Relaxed structures: P63/mmc Nb2AlC(0001) on R-3m Ge4As2Te7(0001)

7 cells of Nb2AlC(0001) on 4 of Ge4As2Te7(0001), with [1-540] along [1-210]; the film is strained by +1.1% and +1.1% in the plane and −0.9% along its normal. The learned potential PET-MAD placed the film on the substrate, for up to three pairs of terminations. DFT then relaxed up to 6 Å on each side of the interface, with the rest of the substrate held and the rest of the film rigid, and the same atoms of each slab alone.

The interface (14 Al, 8 As, 14 C, 16 Ge, 28 Nb and 28 Te atoms), relaxed in r2SCAN+rVV10:
108
Lattice="8.2846 0 0 -4.1423 7.1746 0 0 0 48" pbc="T T F"
Te 0.001 0.001 6.688
Te 4.144 0.001 6.688
Te -2.07 3.588 6.688
Te 2.073 3.588 6.688
As 0.001 2.392 8.225
As 4.143 2.392 8.225
As -2.07 5.979 8.225
As 2.072 5.979 8.225
Te 2.075 1.198 10.061
Te 6.218 1.198 10.061
Te 0.004 4.785 10.061
Te 4.147 4.785 10.061
Ge 0 0 11.725
Ge 4.142 0 11.725
Ge -2.071 3.587 11.725
Ge 2.071 3.587 11.725
Te 0 2.392 13.521
Te 4.142 2.392 13.521
Te -2.071 5.979 13.521
Te 2.071 5.979 13.521
Ge 2.071 1.196 15.234
Ge 6.213 1.196 15.234
Ge 0 4.783 15.234
Ge 4.142 4.783 15.234
Te 0 0 16.994
Te 4.142 0 16.994
Te -2.071 3.587 16.994
Te 2.071 3.587 16.994
Ge 0 2.392 18.755
Ge 4.142 2.392 18.755
Ge -2.071 5.979 18.755
Ge 2.071 5.979 18.755
Te 2.071 1.196 20.468
Te 6.213 1.196 20.468
Te 0 4.783 20.468
Te 4.142 4.783 20.468
Ge 0 0 22.263
Ge 4.142 0 22.263
Ge -2.071 3.587 22.263
Ge 2.071 3.587 22.263
Te -0.037 2.319 23.937
Te -2.146 5.879 23.907
Te 2.121 5.961 23.866
Te 4.178 2.349 24.097
As -0.021 5.667 25.548
As 2.815 0.601 25.691
As 6.333 1.967 25.697
As 4.326 5.784 27.157
Te -0.342 1.075 28.121
Te 2.56 3.964 28.084
Te -1.578 5.046 28.126
Te 4.402 0.978 28.246
Nb 4.413 5.748 30.189
Nb 6.213 0.635 30.383
Nb 3.821 2.686 30.396
Nb -0.918 6.749 30.368
Nb 0.881 1.65 30.469
Nb -1.501 3.677 30.458
Nb 1.453 4.72 30.452
C 7.981 0.264 31.586
C 2.659 1.307 31.597
C 5.586 2.314 31.614
C 0.271 3.363 31.636
C 3.221 4.418 31.588
C -2.137 5.385 31.581
C 0.846 6.438 31.596
Nb 4.395 0.966 32.839
Nb 4.971 4.043 32.826
Nb -0.351 5.074 32.846
Nb 2.627 6.109 32.812
Nb -2.693 7.095 32.805
Nb -0.93 1.978 32.855
Nb 2.046 3.023 32.856
Al 6.182 0.626 35.059
Al 0.857 1.651 35.059
Al 3.815 2.676 35.059
Al -1.51 3.701 35.059
Al 1.448 4.726 35.059
Al 4.407 5.751 35.059
Al -0.919 6.776 35.059
Nb 4.407 0.966 37.273
Nb -0.919 1.991 37.273
Nb 2.04 3.016 37.273
Nb 4.999 4.04 37.273
Nb -0.327 5.066 37.273
Nb 2.632 6.09 37.273
Nb -2.694 7.115 37.273
C 7.957 0.283 38.509
C 2.631 1.308 38.509
C 5.59 2.332 38.509
C 0.264 3.357 38.509
C 3.223 4.382 38.509
C -2.103 5.407 38.509
C 0.856 6.432 38.509
Nb 6.182 0.621 39.732
Nb 0.857 1.646 39.732
Nb 3.815 2.671 39.732
Nb -1.51 3.696 39.732
Nb 1.448 4.721 39.732
Nb 4.407 5.746 39.732
Nb -0.919 6.771 39.732
Al 4.418 0.965 41.926
Al -0.907 1.99 41.926
Al 2.051 3.015 41.926
Al 5.01 4.04 41.926
Al -0.316 5.065 41.926
Al 2.643 6.09 41.926
Al -2.683 7.115 41.926

The strained slab of P63/mmc Nb2AlC(0001) alone (14 Al, 14 C and 28 Nb atoms), relaxed in r2SCAN+rVV10:
56
Lattice="8.2846 0 0 -4.1423 7.1746 0 0 0 25.6" pbc="T T F"
Nb 0.586 0.684 7.033
Nb 3.544 1.709 7.033
Nb 6.503 2.734 7.033
Nb 1.178 3.759 7.033
Nb 4.136 4.784 7.033
Nb -1.19 5.809 7.033
Nb 1.769 6.834 7.033
C 2.349 0.347 8.183
C 5.308 1.372 8.183
C -0.017 2.397 8.183
C 2.941 3.422 8.183
C -2.385 4.447 8.183
C 0.574 5.472 8.183
C 3.533 6.497 8.183
Nb 4.112 0.01 9.431
Nb 7.071 1.035 9.431
Nb 1.745 2.06 9.431
Nb 4.704 3.085 9.431
Nb -0.622 4.11 9.431
Nb 2.337 5.135 9.431
Nb -2.989 6.16 9.431
Al 0.573 0.693 11.67
Al 3.531 1.718 11.67
Al 6.49 2.743 11.67
Al 1.164 3.768 11.67
Al 4.123 4.793 11.67
Al -1.203 5.818 11.67
Al 1.756 6.843 11.67
Nb 4.123 0.008 13.884
Nb 7.082 1.032 13.884
Nb 1.756 2.057 13.884
Nb 4.715 3.082 13.884
Nb -0.611 4.107 13.884
Nb 2.348 5.132 13.884
Nb -2.978 6.157 13.884
C 2.347 0.349 15.12
C 5.306 1.374 15.12
C -0.02 2.399 15.12
C 2.939 3.424 15.12
C -2.387 4.449 15.12
C 0.572 5.474 15.12
C 3.531 6.499 15.12
Nb 0.573 0.688 16.343
Nb 3.532 1.713 16.343
Nb 6.49 2.738 16.343
Nb 1.165 3.763 16.343
Nb 4.123 4.788 16.343
Nb -1.202 5.813 16.343
Nb 1.756 6.838 16.343
Al 4.135 0.007 18.537
Al 7.093 1.032 18.537
Al 1.767 2.057 18.537
Al 4.726 3.082 18.537
Al -0.6 4.107 18.537
Al 2.359 5.132 18.537
Al -2.967 6.157 18.537

The interface (14 Al, 8 As, 14 C, 16 Ge, 28 Nb and 28 Te atoms), relaxed in r2SCAN+rVV10:
108
Lattice="8.2846 0 0 -4.1423 7.1746 0 0 0 48" pbc="T T F"
Te 0.001 0.001 6.739
Te 4.144 0.001 6.739
Te -2.07 3.588 6.739
Te 2.073 3.588 6.739
As 0.001 2.392 8.276
As 4.143 2.392 8.276
As -2.07 5.979 8.276
As 2.072 5.979 8.276
Te 2.075 1.198 10.111
Te 6.218 1.198 10.111
Te 0.004 4.785 10.111
Te 4.147 4.785 10.111
Ge 0 0 11.776
Ge 4.142 0 11.776
Ge -2.071 3.587 11.776
Ge 2.071 3.587 11.776
Te 0 2.392 13.572
Te 4.142 2.392 13.572
Te -2.071 5.979 13.572
Te 2.071 5.979 13.572
Ge 2.071 1.196 15.285
Ge 6.213 1.196 15.285
Ge 0 4.783 15.285
Ge 4.142 4.783 15.285
Te 0 0 17.045
Te 4.142 0 17.045
Te -2.071 3.587 17.045
Te 2.071 3.587 17.045
Ge 0 2.392 18.806
Ge 4.142 2.392 18.806
Ge -2.071 5.979 18.806
Ge 2.071 5.979 18.806
Te 2.071 1.196 20.519
Te 6.213 1.196 20.519
Te 0 4.783 20.519
Te 4.142 4.783 20.519
Ge 0 0 22.314
Ge 4.142 0 22.314
Ge -2.071 3.587 22.314
Ge 2.071 3.587 22.314
Te -0.003 2.409 23.897
Te 4.135 2.386 24.016
Te -2.038 5.954 24.003
Te 2.046 6.002 24.004
As -0.087 4.825 25.587
As 2.303 1.369 25.712
As 6.259 1.004 25.779
As 4.335 4.727 26.053
Te 2.249 3.589 27.293
Te 4.124 7.057 27.36
Te -1.567 3.274 27.655
Te -0.019 7.127 27.874
Al 2.287 0.263 29.931
Al 5.251 1.375 29.924
Al -0.135 2.385 29.877
Al 2.862 3.35 29.921
Al -2.431 4.416 29.944
Al 3.396 6.496 29.92
Al 0.516 5.458 29.972
Nb 1.69 2.012 32.044
Nb 7.017 0.998 32.06
Nb 4.652 3.046 32.057
Nb -0.663 4.074 32.08
Nb 2.293 5.093 32.066
Nb -3.043 6.115 32.059
Nb -0.076 7.151 32.129
C 0.502 0.656 33.3
C 3.453 1.695 33.312
C 6.415 2.71 33.309
C 1.1 3.73 33.306
C 4.055 4.758 33.305
C -1.282 5.784 33.316
C 1.695 6.806 33.317
Nb 2.255 0.325 34.542
Nb 5.224 1.355 34.547
Nb -0.101 2.371 34.532
Nb 2.858 3.396 34.535
Nb -2.474 4.426 34.537
Nb 0.493 5.442 34.546
Nb 3.447 6.473 34.539
Al 7.007 1.002 36.753
Al 1.681 2.027 36.753
Al 4.64 3.052 36.753
Al -0.686 4.077 36.753
Al 2.273 5.102 36.753
Al -3.053 6.127 36.753
Al -0.094 7.152 36.753
Nb 2.273 0.319 38.975
Nb 5.232 1.344 38.975
Nb -0.094 2.369 38.975
Nb 2.865 3.394 38.975
Nb -2.461 4.419 38.975
Nb 0.498 5.444 38.975
Nb 3.457 6.469 38.975
C 0.498 0.659 40.198
C 3.457 1.684 40.198
C 6.416 2.709 40.198
C 1.09 3.734 40.198
C 4.049 4.759 40.198
C -1.277 5.784 40.198
C 1.682 6.809 40.198
Nb 7.007 1.001 41.362
Nb 1.681 2.026 41.362
Nb 4.64 3.05 41.362
Nb -0.686 4.075 41.362
Nb 2.273 5.1 41.362
Nb -3.053 6.125 41.362
Nb -0.094 7.15 41.362

The strained slab of P63/mmc Nb2AlC(0001) alone (14 Al, 14 C and 28 Nb atoms), relaxed in r2SCAN+rVV10:
56
Lattice="8.2846 0 0 -4.1423 7.1746 0 0 0 25.6" pbc="T T F"
Al 2.301 0.349 7.06
Al 5.26 1.374 7.06
Al -0.066 2.399 7.06
Al 2.893 3.424 7.06
Al -2.433 4.449 7.06
Al 0.526 5.474 7.06
Al 3.485 6.499 7.06
Nb 4.097 0.005 9.251
Nb 7.056 1.03 9.251
Nb 1.73 2.055 9.251
Nb 4.689 3.08 9.251
Nb -0.637 4.105 9.251
Nb 2.322 5.13 9.251
Nb -3.004 6.155 9.251
C 0.532 0.694 10.488
C 3.491 1.718 10.488
C 6.449 2.743 10.488
C 1.124 3.768 10.488
C 4.082 4.793 10.488
C -1.243 5.818 10.488
C 1.715 6.843 10.488
Nb 2.293 0.358 11.719
Nb 5.252 1.383 11.719
Nb -0.074 2.408 11.719
Nb 2.885 3.433 11.719
Nb -2.441 4.458 11.719
Nb 0.518 5.483 11.719
Nb 3.477 6.508 11.719
Al 4.077 0.011 13.931
Al 7.035 1.036 13.931
Al 1.71 2.06 13.931
Al 4.668 3.085 13.931
Al -0.657 4.11 13.931
Al 2.301 5.135 13.931
Al -3.024 6.16 13.931
Nb 2.302 0.353 16.153
Nb 5.26 1.378 16.153
Nb -0.065 2.403 16.153
Nb 2.893 3.428 16.153
Nb -2.432 4.453 16.153
Nb 0.526 5.478 16.153
Nb 3.485 6.503 16.153
C 0.527 0.693 17.375
C 3.485 1.718 17.375
C 6.444 2.743 17.375
C 1.118 3.768 17.375
C 4.077 4.793 17.375
C -1.249 5.818 17.375
C 1.71 6.843 17.375
Nb 4.076 0.009 18.54
Nb 7.035 1.034 18.54
Nb 1.709 2.059 18.54
Nb 4.668 3.084 18.54
Nb -0.658 4.109 18.54
Nb 2.301 5.134 18.54
Nb -3.025 6.159 18.54
